Relaxed point defects in AgGa2AsSe2 (I-4m2)

Each is one defect in a periodic cell, named by the atoms that it adds and removes. Nearby atoms may have rearranged, and its site needn't be the most stable one. Unless it was free, the lattice is the bulk crystal's, which may come from another functional.

One interstitial Se atom (Ag9As9Ga18Se19, charge +2), loosely relaxed in r2SCAN+rVV10:
55
Lattice="11.8902 0 0 0 11.8902 0 5.9451 5.9451 9.1178" pbc="T T T"
Ag 11.707 3.72 0.026
Ag 3.814 3.879 0.109
Ag 7.873 8.127 0.068
Se 5.219 8.596 0.083
Ag 7.773 11.884 0.137
Se 10.024 8.007 1.649
Se 5.962 3.879 1.682
Se 9.844 4.032 1.744
Se 5.794 11.834 1.74
Se 9.888 11.968 1.732
Se 1.876 4.041 1.756
Se 1.884 11.996 1.752
Se 1.852 8.034 1.945
Se 6.313 7.783 2.111
Ga 9.977 6.017 3.124
Ga 10.013 9.984 3.136
Ga 5.985 13.805 3.125
Ga 13.928 5.952 3.235
Ga 13.957 10.114 3.238
Ga 9.965 13.939 3.161
Ga 13.907 13.958 3.182
Ga 6.016 5.65 3.287
Ga 6.028 9.973 3.268
As 7.965 13.858 4.525
As 4.029 5.927 4.61
As 8.028 5.958 4.598
As 11.934 6.042 4.583
As 4.033 9.927 4.628
As 8.045 9.915 4.56
As 11.965 10.011 4.616
As 4.016 13.89 4.562
As 11.934 13.957 4.598
Ga 7.95 3.929 5.921
Ga 7.972 11.885 5.913
Ga 4.05 3.934 6.012
Ga 11.952 4.063 5.957
Ga 4.056 7.925 6.006
Ga 8.017 7.957 6.008
Ga 11.971 8.007 6.007
Ga 4.017 11.937 6.003
Ga 12.007 12.011 6.036
Se 9.932 11.709 7.318
Se 9.93 15.936 7.322
Se 6.038 7.813 7.412
Se 9.993 7.948 7.438
Se 13.958 7.866 7.407
Se 6.027 11.72 7.38
Se 6.032 15.723 7.412
Se 13.946 15.977 7.415
Se 13.97 11.985 7.477
Ag 13.819 9.845 9.029
Ag 8.99 13.218 9.06
Ag 6.087 13.589 9.088
Ag 17.684 17.617 9.102
Ag 9.646 17.804 9.087

One interstitial Se atom (Ag9As9Ga18Se19, charge -1, atomic moments summing to 0.7 μB), loosely relaxed in r2SCAN+rVV10:
55
Lattice="11.8902 0 0 0 11.8902 0 5.9451 5.9451 9.1178" pbc="T T T"
Ag 3.854 11.76 0.007
Ag 11.672 0.059 0.067
Ag 11.702 3.843 0.054
Ag 4.05 7.742 0.068
Ag 8.404 7.028 0.459
Se 9.184 9.528 0.706
Se 2.011 8.035 1.601
Se 5.986 11.922 1.635
Se 5.829 3.996 1.707
Se 9.768 4.018 1.75
Se 1.894 4.08 1.71
Se 6.139 7.852 1.671
Se 1.93 12.02 1.7
Se 9.818 12.348 1.804
Se 10.59 7.537 2.15
Ga 9.952 10.118 2.894
Ga 6.081 9.909 3.042
Ga 13.896 2.098 3.149
Ga 13.782 6.092 3.104
Ga 2.05 9.983 3.062
Ga 6.012 13.882 3.09
Ga 5.881 5.96 3.154
Ga 9.945 2.206 3.285
Ga 9.802 5.75 3.361
As 4.057 9.955 4.431
As 11.919 10.04 4.427
As 3.894 6.028 4.523
As 8.062 9.96 4.456
As 4.042 13.937 4.503
As 11.871 5.986 4.636
As 7.927 13.983 4.61
As 11.943 14.002 4.593
As 7.814 5.957 4.651
Ga 3.98 4.043 5.916
Ga 3.985 8.022 5.918
Ga 7.965 8.024 5.926
Ga 11.878 8.063 5.883
Ga 4.085 11.921 5.863
Ga 8.033 11.929 5.89
Ga 11.98 11.969 5.908
Ga 11.917 4.062 6.015
Ga 7.863 4.015 6.088
Se 13.9 15.638 7.246
Se 13.869 7.934 7.331
Se 5.966 7.959 7.341
Se 6.047 11.762 7.294
Se 14.004 11.823 7.295
Se 10.009 11.867 7.341
Se 9.934 7.893 7.361
Se 9.915 15.789 7.418
Se 5.894 15.933 7.46
Ag 17.506 13.709 8.873
Ag 13.859 17.673 8.925
Ag 9.708 9.828 9.054
Ag 13.676 9.854 9.097

One interstitial Se atom (Ag9As9Ga18Se19, charge +1, atomic moments summing to 0.7 μB), relaxed in r2SCAN+rVV10:
55
Lattice="11.8902 0 0 0 11.8902 0 5.9451 5.9451 9.1178" pbc="T T T"
Ag 3.966 7.897 -0.001
Ag 11.73 11.748 0.001
Ag 7.725 3.685 0.134
Ag 11.558 7.798 0.12
Ag 7.731 11.947 0.12
Se 6.241 9.118 1.044
Se 6.219 6.764 1.1
Se 1.894 4.025 1.731
Se 9.845 4.03 1.74
Se 1.966 7.991 1.657
Se 1.89 11.98 1.743
Se 5.795 3.85 1.811
Se 9.854 11.995 1.751
Se 5.789 12.156 1.782
Se 9.718 7.998 1.877
Ga 2.046 6.02 3.112
Ga 2.038 9.963 3.105
Ga 9.963 5.967 3.198
Ga 9.963 10.036 3.183
Ga 6.03 10.189 3.175
Ga 13.939 13.949 3.169
Ga 9.981 13.96 3.186
Ga 6.048 5.779 3.273
Ga 6.009 13.928 3.339
As 4.03 6.033 4.534
As 4.041 9.935 4.497
As 11.962 9.966 4.54
As 8.01 5.966 4.645
As 11.97 5.997 4.555
As 7.983 10.006 4.595
As 3.984 13.939 4.641
As 8.033 13.944 4.64
As 11.971 13.937 4.599
Ga 11.968 7.983 5.939
Ga 4.046 11.902 5.949
Ga 11.989 4.03 5.995
Ga 4.054 4.074 5.968
Ga 4.06 7.994 5.97
Ga 7.949 7.998 5.975
Ga 11.976 11.933 5.971
Ga 7.993 11.962 6.033
Ga 8.001 4.015 6.069
Se 9.97 7.946 7.346
Se 6.004 7.896 7.422
Se 13.947 7.911 7.354
Se 13.978 11.667 7.351
Se 5.995 11.907 7.424
Se 9.991 11.869 7.425
Se 5.994 15.784 7.433
Se 14.001 16.032 7.396
Se 10.002 15.908 7.459
Ag 14.467 13.802 8.633
Ag 9.664 5.994 9.091
Ag 9.688 9.789 9.102
Ag 17.667 9.845 9.095

As in place of one Se atom (Ag9As10Ga18Se17, charge +1), relaxed in r2SCAN+rVV10:
54
Lattice="11.8902 0 0 0 11.8902 0 5.9451 5.9451 9.1178" pbc="T T T"
Ag 7.556 7.74 0.049
Ag 4.283 7.772 0.002
Ag 11.847 7.793 0.17
Se 2.185 7.963 1.643
Se 1.936 4.004 1.686
Se 9.815 3.998 1.691
Se 9.742 7.954 1.661
Se 1.934 11.95 1.695
Se 9.824 11.939 1.697
Se 5.867 12.021 1.744
Se 5.882 4.065 1.758
As 5.935 8.049 1.866
Ga 2.05 5.959 3.12
Ga 9.893 5.95 3.126
Ga 2.048 9.974 3.115
Ga 9.879 9.971 3.121
Ga 2.041 13.924 3.127
Ga 9.938 13.916 3.122
Ga 5.982 2.091 3.165
Ga 5.944 6.015 3.211
Ga 5.933 10.075 3.188
As 11.924 6.002 4.488
As 11.915 9.92 4.481
As 11.935 13.914 4.513
As 3.971 5.979 4.62
As 7.958 5.975 4.596
As 3.971 9.987 4.613
As 7.931 9.973 4.58
As 4.004 13.934 4.569
As 7.976 13.926 4.559
Ga 11.97 4.007 5.919
Ga 11.917 7.96 5.934
Ga 11.931 11.922 5.905
Ga 4.004 3.989 6.016
Ga 7.99 3.981 6.005
Ga 3.987 7.979 6
Ga 7.941 7.973 5.981
Ga 4.002 11.974 6.004
Ga 7.929 11.96 5.983
Se 5.974 7.855 7.411
Se 9.948 7.922 7.376
Se 13.873 7.872 7.385
Se 5.982 11.875 7.443
Se 9.954 11.861 7.359
Se 13.887 11.856 7.378
Se 6.012 15.745 7.419
Se 10.02 15.834 7.388
Se 13.899 15.777 7.408
Ag 9.817 9.836 9.101
Ag 13.67 9.782 9.091
Ag 17.685 9.774 9.11
Ag 13.682 17.685 9.115
Ag 17.686 17.652 9.115
Ag 9.778 17.757 9.079

As in place of one Se atom (Ag25As26Ga50Se49, charge -1), relaxed in r2SCAN+rVV10:
150
Lattice="-9.9085 -9.9085 -9.1178 -9.9085 9.9085 -9.1178 9.9085 -9.9085 -9.1178" pbc="T T T"
Ga -11.889 -7.923 -24.208
Ga -7.922 -7.923 -24.21
As -5.94 -11.894 -22.804
As -9.904 -7.924 -22.801
As -5.933 -7.922 -22.809
Ga -5.951 -13.864 -21.374
Ga -9.905 -9.897 -21.374
Ga -5.942 -9.909 -21.402
Ga -13.863 -5.938 -21.399
Ga -9.905 -5.95 -21.375
Ga -5.94 -5.936 -21.401
Se -3.968 -13.863 -19.955
Se -7.907 -9.889 -19.972
Se -3.961 -9.913 -19.97
Se -11.9 -5.991 -19.967
Se -7.907 -5.979 -19.971
Se -3.959 -5.945 -19.97
Se -15.852 -1.996 -19.955
Se -3.964 -1.991 -19.956
Se -11.888 -2.009 -19.947
Se -7.928 -2.006 -19.949
Ag -3.979 -7.933 -18.251
Ag -0.048 -7.936 -18.252
Ag -3.986 -11.887 -18.227
Ag -0.015 -11.9 -18.238
Ag -7.952 -7.945 -18.184
Ag -11.862 -4.03 -18.237
Ag -7.954 -4.019 -18.235
Ag -3.976 -3.977 -18.229
Ag -0.013 -3.97 -18.241
Ag -11.898 -0.014 -18.244
Ag -7.943 -0.015 -18.241
As -9.936 -7.924 -16.664
Se -1.988 -15.846 -16.515
Se -5.962 -11.871 -16.51
Se -1.989 -11.881 -16.507
Se -5.906 -7.924 -16.488
Se -1.996 -7.92 -16.5
Se -13.862 -3.973 -16.512
Se -5.954 -3.973 -16.51
Se -1.984 -3.963 -16.508
Se -9.909 -3.947 -16.497
Se -17.847 0.001 -16.516
Se -13.879 0 -16.519
Se -9.916 0.012 -16.51
Se -5.952 -0.001 -16.519
Se -1.986 0.001 -16.515
Ga -9.908 -9.799 -15.193
Ga -9.909 -6.047 -15.194
Ga -5.953 -13.856 -15.096
Ga -1.981 -13.866 -15.084
Ga 1.983 -13.864 -15.085
Ga -5.956 -9.898 -15.063
Ga -1.983 -9.901 -15.075
Ga 1.983 -9.902 -15.072
Ga -13.865 -5.948 -15.067
Ga -5.955 -5.949 -15.064
Ga -1.983 -5.939 -15.075
Ga 1.981 -5.936 -15.073
Ga -13.865 -1.987 -15.096
Ga -9.909 -1.979 -15.093
Ga -5.952 -1.987 -15.095
Ga -1.98 -1.979 -15.085
Ga 1.98 -1.978 -15.084
Ga -13.863 1.989 -15.101
Ga -9.905 1.989 -15.09
Ga -5.948 1.987 -15.101
As -3.969 -13.862 -13.685
As 0.001 -13.872 -13.67
As 3.973 -13.86 -13.687
As -7.958 -9.908 -13.693
As -3.961 -9.906 -13.664
As 0 -9.905 -13.663
As 3.965 -9.907 -13.665
As -11.862 -5.941 -13.697
As -7.958 -5.938 -13.694
As -3.962 -5.935 -13.664
As -0.001 -5.935 -13.663
As 3.962 -5.934 -13.664
As -11.889 -1.98 -13.678
As -7.929 -1.98 -13.678
As -3.968 -1.982 -13.685
As 0 -1.973 -13.67
As -11.887 1.987 -13.681
As -7.923 1.987 -13.681
As -3.97 1.985 -13.691
Ga -7.924 -11.872 -12.275
Ga -3.959 -11.888 -12.258
Ga 0 -11.89 -12.257
Ga 3.961 -11.888 -12.258
Ga -11.89 -7.923 -12.295
Ga -7.922 -7.923 -12.294
Ga -3.959 -7.92 -12.259
Ga 0.004 -7.919 -12.257
Ga 3.964 -7.92 -12.262
Ga -11.898 -3.976 -12.279
Ga -7.924 -3.974 -12.276
Ga -3.955 -3.954 -12.257
Ga 0 -3.952 -12.255
Ga -11.889 0.001 -12.276
Ga -7.918 0.002 -12.275
Ga -3.955 0.001 -12.281
Ga -11.887 3.972 -12.275
Ga -7.918 3.972 -12.275
Se -9.907 -7.928 -10.859
Se -9.905 -0.006 -10.852
Se -5.939 -0.009 -10.851
Se -9.904 3.961 -10.851
Se -5.94 3.969 -10.851
Se -5.946 -7.924 -10.844
Se -1.977 -7.922 -10.832
Se 1.983 -7.926 -10.833
Se 5.949 -7.925 -10.848
Se -9.912 -3.96 -10.85
Se -5.942 -3.95 -10.84
Se -1.978 -3.93 -10.829
Se 1.978 -3.942 -10.83
Se -1.992 0.046 -10.849
Se -9.91 7.92 -10.847
Ag -5.961 -9.913 -9.126
Ag 5.938 -9.908 -9.127
Ag -9.923 -5.957 -9.135
Ag -5.958 -5.943 -9.125
Ag -1.985 -5.924 -9.127
Ag 1.962 -5.935 -9.122
Ag 5.933 -5.949 -9.125
Ag -5.94 -1.982 -9.099
Ag -1.951 -1.919 -9.121
Ag 1.942 -1.945 -9.114
Ag -6.056 1.976 -9.144
Ag -5.944 5.933 -9.1
Ag -2.055 1.976 -9.021
Se -7.938 -5.937 -7.398
Se -3.967 -5.933 -7.402
Se -0.008 -5.943 -7.392
Se 3.953 -5.934 -7.401
Se -7.937 -1.97 -7.39
Se -3.95 -1.963 -7.395
Se -0.005 -1.989 -7.378
Se -7.985 1.988 -7.376
Se -4.094 1.987 -7.371
Se -7.939 5.946 -7.391
Ga 0.002 -3.955 -5.975
Ga -3.951 -3.946 -5.979
Ga -3.952 0.013 -5.951
As -1.978 -3.955 -4.56
As 1.981 -3.955 -4.561
As -1.952 0.003 -4.578
Ga -1.985 -1.962 -3.16
Ag -0.012 0.002 -0.018

As in place of one Se atom (Ag25As26Ga50Se49, atomic moments summing to 0.7 μB), relaxed in r2SCAN+rVV10:
150
Lattice="-9.9085 -9.9085 -9.1178 -9.9085 9.9085 -9.1178 9.9085 -9.9085 -9.1178" pbc="T T T"
Ga -7.924 -11.884 -24.21
Ga -7.931 -7.923 -24.201
As -5.938 -11.889 -22.807
As -9.913 -7.92 -22.793
As -5.945 -7.922 -22.798
Ga -5.937 -13.872 -21.399
Ga -5.943 -9.908 -21.393
Ga -9.916 -5.935 -21.385
Ga -5.945 -5.935 -21.393
Se -3.974 -13.868 -19.952
Se -7.925 -9.913 -19.966
Se -3.978 -5.956 -19.951
Se -11.902 -5.931 -19.966
Se -7.926 -5.93 -19.966
Se -11.888 -1.968 -19.97
Se -7.925 -1.97 -19.976
Se -3.974 -1.985 -19.952
Se -3.977 -9.894 -19.948
Se -15.842 -1.985 -19.947
Ag -0.014 -15.862 -18.232
Ag -3.995 -11.883 -18.234
Ag -0.017 -11.877 -18.234
Ag -11.708 -7.911 -18.237
Ag -8.033 -7.921 -18.235
Ag -4.03 -7.924 -18.194
Ag 0.021 -7.921 -18.197
Ag -3.994 -3.972 -18.235
Ag -0.018 -3.98 -18.233
Ag -11.868 -3.948 -18.242
Ag -7.972 -3.947 -18.24
Ag -15.862 0.002 -18.228
Se -1.997 -15.853 -16.512
Se -5.974 -11.89 -16.513
Se -2.001 -11.893 -16.519
As -9.876 -7.923 -16.515
Se -6.036 -7.926 -16.506
Se -2.005 -7.93 -16.527
Se -13.862 -3.957 -16.518
Se -5.975 -3.956 -16.513
Se -2.001 -3.962 -16.514
Se -9.917 -3.935 -16.485
Se -17.846 0.007 -16.512
Se -13.874 0.002 -16.512
Se -9.915 0.008 -16.507
Se -5.959 -0.001 -16.51
Se -1.996 0.001 -16.51
Ga -1.985 -13.872 -15.09
Ga 1.98 -13.872 -15.091
Ga -9.894 -9.885 -15.105
Ga -5.964 -9.926 -15.067
Ga -1.987 -9.916 -15.096
Ga 1.988 -9.913 -15.103
Ga -9.9 -5.963 -15.103
Ga -13.834 -5.923 -15.08
Ga -5.971 -5.92 -15.071
Ga -1.991 -5.945 -15.094
Ga 1.992 -5.945 -15.1
Ga -13.856 -1.978 -15.089
Ga -9.906 -1.964 -15.071
Ga -5.957 -1.979 -15.079
Ga -1.986 -1.98 -15.087
Ga -13.87 1.982 -15.088
Ga -9.912 1.982 -15.081
Ga -5.95 1.98 -15.087
Ga -1.986 1.984 -15.087
As -3.967 -13.867 -13.681
As -0.002 -13.868 -13.684
As 3.967 -13.863 -13.688
As -7.934 -9.918 -13.652
As -3.964 -9.899 -13.681
As 0.003 -9.904 -13.694
As 3.974 -9.897 -13.698
As -11.869 -5.922 -13.659
As -7.937 -5.922 -13.653
As -3.971 -5.946 -13.682
As 0.003 -5.947 -13.697
As 3.979 -5.949 -13.697
As -11.887 -1.968 -13.66
As -7.929 -1.968 -13.655
As -3.969 -1.978 -13.677
As 0.001 -1.978 -13.685
As -11.895 1.984 -13.671
As -7.93 1.987 -13.674
As -3.968 1.986 -13.679
Ga -3.964 -11.885 -12.27
Ga 0.001 -11.884 -12.279
Ga 3.97 -11.88 -12.279
Ga -11.891 -7.921 -12.273
Ga -7.926 -7.92 -12.265
Ga -3.966 -7.922 -12.264
Ga -0.003 -7.926 -12.28
Ga 3.967 -7.923 -12.274
Ga -3.969 -3.961 -12.267
Ga -0.002 -3.966 -12.283
Ga -7.929 0.016 -12.251
Ga -3.978 0.005 -12.269
Ga -0.005 0.001 -12.27
Ga -11.899 3.961 -12.255
Ga -7.927 3.962 -12.256
Ga -3.977 3.969 -12.271
Ga -11.892 -3.948 -12.248
Ga -7.924 -3.947 -12.242
Ga -11.897 0.012 -12.25
Se 1.978 -7.925 -10.857
Se -1.98 -3.964 -10.852
Se 1.982 -3.972 -10.862
Se -9.912 -7.926 -10.84
Se -5.945 -7.925 -10.837
Se -1.98 -7.923 -10.849
Se 5.942 -7.925 -10.845
Se -9.91 -3.954 -10.822
Se -5.936 -3.953 -10.824
Se -9.913 0.016 -10.829
Se -5.944 0.024 -10.827
Se -1.991 0.007 -10.85
Se -9.912 3.95 -10.836
Se -5.944 3.953 -10.829
Se -9.911 7.919 -10.824
Ag -1.983 -9.9 -9.118
Ag 1.966 -9.904 -9.123
Ag 5.928 -9.906 -9.119
Ag 9.894 -9.904 -9.115
Ag -5.955 -5.948 -9.112
Ag -1.985 -5.937 -9.118
Ag 1.965 -5.945 -9.122
Ag 5.926 -5.948 -9.118
Ag -5.944 -1.961 -9.113
Ag -1.954 -1.974 -9.126
Ag 1.933 -1.995 -9.125
Ag -5.823 1.995 -9.068
Ag -5.944 5.938 -9.111
Se -0.007 -5.951 -7.389
Se -7.937 -5.945 -7.395
Se -3.968 -5.945 -7.394
Se 3.949 -5.944 -7.392
Se -7.935 -1.986 -7.402
Se -3.954 -1.982 -7.402
Se -0.007 -2.007 -7.367
Se -7.874 1.98 -7.416
Se -3.825 1.986 -7.402
Se -7.933 5.948 -7.398
Ga -3.954 -3.961 -5.972
Ga -0.003 -3.979 -5.953
Ga 3.954 -3.963 -5.965
Ga -3.929 -0.014 -5.966
As -1.985 -3.966 -4.543
As 1.98 -3.965 -4.542
As -1.96 -0.008 -4.548
Ga -1.984 -1.981 -3.135
Ga 1.984 -1.986 -3.126

Se in place of one Ga atom (Ag9As9Ga17Se19, charge +1), relaxed in r2SCAN+rVV10:
54
Lattice="11.8902 0 0 0 11.8902 0 5.9451 5.9451 9.1178" pbc="T T T"
Ag 3.818 7.715 0.006
Ag 7.93 7.654 0.034
Ag 11.803 7.8 0
Ag 3.724 3.748 0.059
Ag 7.854 3.651 0.118
Se 9.807 11.958 1.646
Se 5.856 4 1.69
Se 9.915 4.058 1.699
Se 5.928 7.96 1.657
Se 5.886 11.934 1.69
Se 1.942 11.962 1.67
Se 1.862 4.04 1.773
Se 1.931 8.03 1.772
Se 9.935 8.028 1.761
Ga 9.849 2.041 3.048
Ga 5.979 5.986 3.103
Ga 5.977 9.938 3.084
Ga 2.114 10.043 3.141
Ga 9.89 10.041 3.121
Ga 2.078 13.901 3.116
Ga 5.946 13.913 3.112
Ga 9.947 6.023 3.156
Ga 13.91 6.03 3.179
As 11.876 13.973 4.405
As 4.016 5.987 4.542
As 7.958 5.986 4.529
As 7.935 9.949 4.529
As 11.933 10.032 4.529
As 7.931 13.931 4.515
As 11.921 6.04 4.577
As 4.056 9.967 4.573
As 4.008 13.885 4.575
Ga 4.005 4.001 5.945
Ga 7.964 4.006 5.942
Ga 7.969 7.963 5.937
Ga 7.865 11.944 5.898
Ga 11.926 4.016 5.965
Ga 4.017 7.961 5.95
Ga 11.937 8.019 6.024
Ga 4.109 11.922 6.024
Se 11.907 12.033 6.044
Se 6.002 7.814 7.359
Se 13.931 7.82 7.383
Se 9.937 7.872 7.386
Se 9.719 11.744 7.421
Se 6.056 11.818 7.444
Se 9.946 15.736 7.363
Se 13.909 15.67 7.353
Se 5.99 15.774 7.361
Se 14.252 11.646 7.588
Ag 13.666 17.59 9.03
Ag 17.722 9.688 9.065
Ag 17.688 17.646 9.103
Ag 9.804 17.654 9.066

Se in place of one Ga atom (Ag9As9Ga17Se19, charge -1), relaxed in r2SCAN+rVV10:
54
Lattice="11.8902 0 0 0 11.8902 0 5.9451 5.9451 9.1178" pbc="T T T"
Ag 7.89 7.617 0.009
Ag 11.76 7.854 0.041
Ag 7.703 11.491 0.008
Ag 11.775 11.755 0.037
Ag 7.556 3.361 0.163
Se 9.787 4.133 1.617
Se 5.7 4.006 1.746
Se 1.912 4.101 1.714
Se 5.919 7.948 1.675
Se 1.981 8.011 1.72
Se 5.834 11.915 1.723
Se 1.978 11.966 1.694
Se 9.799 11.999 1.671
Se 9.914 8.137 1.818
Ga 9.847 2.147 3.04
Ga 13.9 2.09 3.1
Ga 5.99 5.997 3.14
Ga 9.933 6.069 3.124
Ga 6.006 9.92 3.125
Ga 2.099 9.988 3.135
Ga 13.891 6.052 3.163
Ga 9.951 10.142 3.235
Ga 5.905 13.914 3.157
As 11.857 13.95 4.361
As 7.911 13.938 4.501
As 3.999 6 4.563
As 7.969 6.015 4.562
As 11.895 6.049 4.568
As 4.059 9.957 4.585
As 7.95 10.013 4.578
As 12.042 10.078 4.601
As 3.955 13.865 4.601
Se 12.876 12.073 5.776
Ga 3.993 3.991 5.945
Ga 7.963 4.001 5.94
Ga 11.871 3.964 5.897
Ga 4.033 7.975 5.983
Ga 7.996 8.011 5.968
Ga 11.922 8.033 6.026
Ga 7.997 12.004 6.005
Ga 4.097 11.898 6.082
Se 10.039 11.867 7.09
Se 13.867 15.617 7.328
Se 13.921 7.675 7.376
Se 6.016 7.888 7.404
Se 6.108 11.917 7.436
Se 9.929 15.702 7.372
Se 5.975 15.84 7.372
Se 9.946 7.973 7.455
Se 14.455 11.438 7.86
Ag 9.522 10.164 8.916
Ag 9.763 17.67 8.988
Ag 17.716 9.827 9.092
Ag 9.752 13.372 9.101

Se in place of one Ga atom (Ag9As9Ga17Se19, charge -3), loosely relaxed in r2SCAN+rVV10:
54
Lattice="11.8902 0 0 0 11.8902 0 5.9451 5.9451 9.1178" pbc="T T T"
Ag 11.758 7.745 0.021
Ag 11.789 11.747 0
Ag 7.6 3.263 0.076
Ag 7.76 11.883 0.12
Se 9.745 7.97 1.631
Se 9.952 3.918 1.657
Se 5.769 3.988 1.679
Se 1.979 4.07 1.733
Se 1.923 8.045 1.729
Se 5.78 7.985 1.683
Se 9.871 11.917 1.718
Se 1.939 11.996 1.75
Se 5.766 11.955 1.721
Ga 9.943 5.965 3.011
Ga 5.98 5.988 3.08
Ga 13.876 6.063 3.138
Ga 10.001 9.855 3.133
Ga 13.944 2.097 3.192
Ga 5.881 9.963 3.155
Ga 5.985 13.941 3.15
Ga 10.094 13.891 3.178
Ga 13.711 10.01 3.251
As 4.008 6.009 4.524
As 7.976 5.964 4.483
As 11.868 6.027 4.506
As 7.919 9.957 4.464
As 8.016 13.888 4.467
As 3.901 10.025 4.59
As 12.037 13.826 4.648
As 4.058 13.907 4.606
As 11.777 10.252 4.704
Ga 11.794 8.111 5.802
Ga 8.015 3.962 5.9
Ga 11.982 4.012 5.916
Ga 3.991 8.017 5.921
Ga 7.934 7.984 5.883
Ga 8.042 11.922 5.934
Ga 4.025 4.024 5.963
Ga 15.738 11.946 6.143
Se 13.262 12.429 6.47
Se 10.104 11.842 7.054
Se 13.816 7.716 7.174
Se 5.973 7.879 7.348
Se 6.107 11.902 7.296
Se 9.881 7.903 7.365
Se 9.979 15.712 7.353
Se 6.042 15.813 7.359
Se 13.957 15.935 7.432
Se 14.806 11.388 8.391
Ag 9.533 10.088 8.853
Ag 13.472 13.682 8.894
Ag 5.973 9.875 9.022
Ag 9.596 13.319 9.042
Ag 9.629 17.641 8.99

Se in place of one Ga atom (Ag9As9Ga17Se19, charge -2, atomic moments summing to 0.7 μB), loosely relaxed in r2SCAN+rVV10:
54
Lattice="11.8902 0 0 0 11.8902 0 5.9451 5.9451 9.1178" pbc="T T T"
Ag 11.75 7.748 0.047
Ag 7.755 11.845 0.097
Ag 7.591 3.216 0.155
Se 5.857 7.958 1.645
Se 5.737 3.986 1.697
Se 9.907 3.977 1.654
Se 1.956 4.08 1.732
Se 1.946 8.043 1.728
Se 9.784 8.031 1.693
Se 5.777 11.931 1.716
Se 1.951 11.986 1.742
Se 9.871 11.953 1.7
Ga 9.924 6.003 3.049
Ga 5.981 5.987 3.088
Ga 13.873 6.066 3.144
Ga 5.931 9.931 3.121
Ga 5.952 13.924 3.147
Ga 13.921 2.097 3.165
Ga 9.99 9.971 3.17
Ga 13.795 10.004 3.229
Ga 10.022 13.931 3.152
As 4.003 5.995 4.528
As 7.962 5.972 4.51
As 11.866 6.062 4.521
As 7.933 9.964 4.494
As 7.972 13.898 4.472
As 3.964 9.986 4.577
As 4.019 13.892 4.605
As 11.982 13.871 4.579
As 11.875 10.233 4.71
Ga 7.98 3.964 5.912
Ga 11.911 4.024 5.897
Ga 4.038 7.989 5.928
Ga 7.96 7.985 5.908
Ga 11.839 8.109 5.881
Ga 8.016 11.939 5.941
Ga 4.015 4.007 5.957
Ga 15.813 11.916 6.108
Se 13.177 12.323 6.35
Se 10.078 11.836 7.048
Se 13.876 7.719 7.222
Se 6.101 11.903 7.336
Se 6 7.879 7.371
Se 9.905 7.927 7.396
Se 9.944 15.701 7.364
Se 6.01 15.802 7.369
Se 13.901 15.884 7.394
Se 14.696 11.382 8.271
Ag 13.598 13.683 8.827
Ag 9.518 10.121 8.87
Ag 5.934 9.861 9.047
Ag 9.651 17.651 8.985
Ag 9.642 13.32 9.056
Ag 17.755 17.69 9.117

Se in place of one Ga atom (Ag9As9Ga17Se19, atomic moments summing to 0.7 μB), loosely relaxed in r2SCAN+rVV10:
54
Lattice="11.8902 0 0 0 11.8902 0 5.9451 5.9451 9.1178" pbc="T T T"
Ag 11.735 11.73 0.02
Ag 7.582 3.394 0.135
Ag 7.882 7.644 0.059
Ag 11.827 7.848 0.059
Se 9.772 4.122 1.609
Se 1.871 4.101 1.698
Se 2.046 8.021 1.684
Se 5.897 7.956 1.683
Se 5.838 11.913 1.736
Se 1.932 11.985 1.69
Se 9.772 11.994 1.655
Se 5.751 3.962 1.786
Se 9.934 8.112 1.786
Ga 9.802 2.137 3.013
Ga 13.88 2.094 3.104
Ga 5.956 5.994 3.134
Ga 9.919 6.056 3.111
Ga 13.894 6.058 3.134
Ga 5.966 9.923 3.136
Ga 2.106 10.003 3.105
Ga 9.917 10.114 3.183
Ga 5.886 13.871 3.207
As 11.808 14.004 4.341
As 7.948 5.995 4.533
As 11.895 6.061 4.534
As 12.011 10.054 4.534
As 7.916 13.925 4.537
As 3.979 5.985 4.557
As 4.029 9.977 4.606
As 7.94 9.986 4.562
As 3.918 13.854 4.624
Se 12.648 12.085 5.789
Ga 7.936 4.006 5.949
Ga 11.872 4.002 5.893
Ga 7.962 7.98 5.938
Ga 3.962 3.989 5.956
Ga 4.021 7.966 5.966
Ga 11.948 8.038 5.986
Ga 8.02 11.966 5.99
Ga 4.101 11.904 6.125
Se 10.009 11.651 7.266
Se 13.837 15.62 7.33
Se 13.914 7.689 7.362
Se 6.002 7.86 7.386
Se 9.948 7.872 7.38
Se 9.925 15.737 7.369
Se 5.953 15.815 7.37
Se 6.132 11.897 7.457
Se 14.362 11.498 7.827
Ag 9.804 13.485 8.977
Ag 9.647 9.774 9.071
Ag 17.671 9.783 9.068
Ag 13.621 17.457 9.101
Ag 9.771 17.657 9.065
